Relaxed structures: Nb2Co

In Nb2Co, every Nb atom was replaced by Sc, Ti or V. Each began in the structure of Nb2Co, and the atoms and the lattice relaxed within its symmetry.

Nb2Co (I4/mcm), relaxed in BEEF-vdW (VASP):
{"group": "I4/mcm", "cell": {"a": 6.124, "c": 5.008}, "sites": [["Co", "4a", 0, 0, 0.25], ["Nb", "8h", 0.1597, 0.3403, 0]]}

Nb2Co (I4/mcm), relaxed in LDA (VASP):
{"group": "I4/mcm", "cell": {"a": 6.033, "c": 4.913}, "sites": [["Co", "4a", 0, 0, 0.25], ["Nb", "8h", 0.1598, 0.3402, 0.5]]}

Sc2Co (I4/mcm), relaxed in r2SCAN (our DFT code):
{"group": "I4/mcm", "cell": {"a": 6.277, "c": 5.623}, "sites": [["Co", "4a", 0, 0, 0.25], ["Sc", "8h", 0.1791, 0.3209, 0]]}

Sc2Co (I4/mcm), relaxed in LDA (VASP):
{"group": "I4/mcm", "cell": {"a": 6.125, "c": 5.488}, "sites": [["Co", "4a", 0, 0, 0.25], ["Sc", "8h", 0.1781, 0.3219, 0.5]]}

Sc2Co (I4/mcm), relaxed in HSE06 (our DFT code):
{"group": "I4/mcm", "cell": {"a": 6.254, "c": 5.679}, "sites": [["Co", "4a", 0, 0, 0.25], ["Sc", "8h", 0.1826, 0.3174, 0]]}

Ti2Co (I4/mcm), relaxed in LDA (VASP):
{"group": "I4/mcm", "cell": {"a": 5.741, "c": 5.042}, "sites": [["Co", "4a", 0, 0, 0.25], ["Ti", "8h", 0.171, 0.329, 0.5]]}

V2Co (I4/mcm), relaxed in BEEF-vdW (VASP):
{"group": "I4/mcm", "cell": {"a": 5.679, "c": 4.724}, "sites": [["Co", "4a", 0, 0, 0.25], ["V", "8h", 0.1557, 0.3443, 0.5]]}

V2Co (I4/mcm), relaxed in LDA (VASP):
{"group": "I4/mcm", "cell": {"a": 5.555, "c": 4.619}, "sites": [["Co", "4a", 0, 0, 0.25], ["V", "8h", 0.1554, 0.3446, 0.5]]}

V2Co (I4/mcm), relaxed in optB88-vdW (SIESTA):
{"group": "I4/mcm", "cell": {"a": 5.668, "c": 4.72}, "sites": [["Co", "4a", 0, 0, 0.25], ["V", "8h", 0.1556, 0.3444, 0.5]]}

Sc2Co (I4/mcm), held on the lattice of Nb2Co, relaxed in r2SCAN (our DFT code):
{"group": "I4/mcm", "cell": {"a": 6.078, "c": 5.0}, "sites": [["Co", "4a", 0, 0, 0.25], ["Sc", "8h", 0.1699, 0.3301, 0.5]]}

Sc2Co (I4/mcm), held on the lattice of Nb2Co, relaxed in PBEsol (our DFT code):
{"group": "I4/mcm", "cell": {"a": 6.05, "c": 4.941}, "sites": [["Co", "4a", 0, 0, 0.25], ["Sc", "8h", 0.1689, 0.3311, 0]]}

Sc2Co (I4/mcm), held on the lattice of Nb2Co, relaxed in LDA (VASP):
{"group": "I4/mcm", "cell": {"a": 6.033, "c": 4.913}, "sites": [["Co", "4a", 0, 0, 0.25], ["Sc", "8h", 0.169, 0.331, 0.5]]}

Sc2Co (I4/mcm), held on the lattice of Nb2Co, relaxed in HSE06 (our DFT code):
{"group": "I4/mcm", "cell": {"a": 6.018, "c": 5.028}, "sites": [["Co", "4a", 0, 0, 0.25], ["Sc", "8h", 0.1714, 0.3286, 0.5]]}
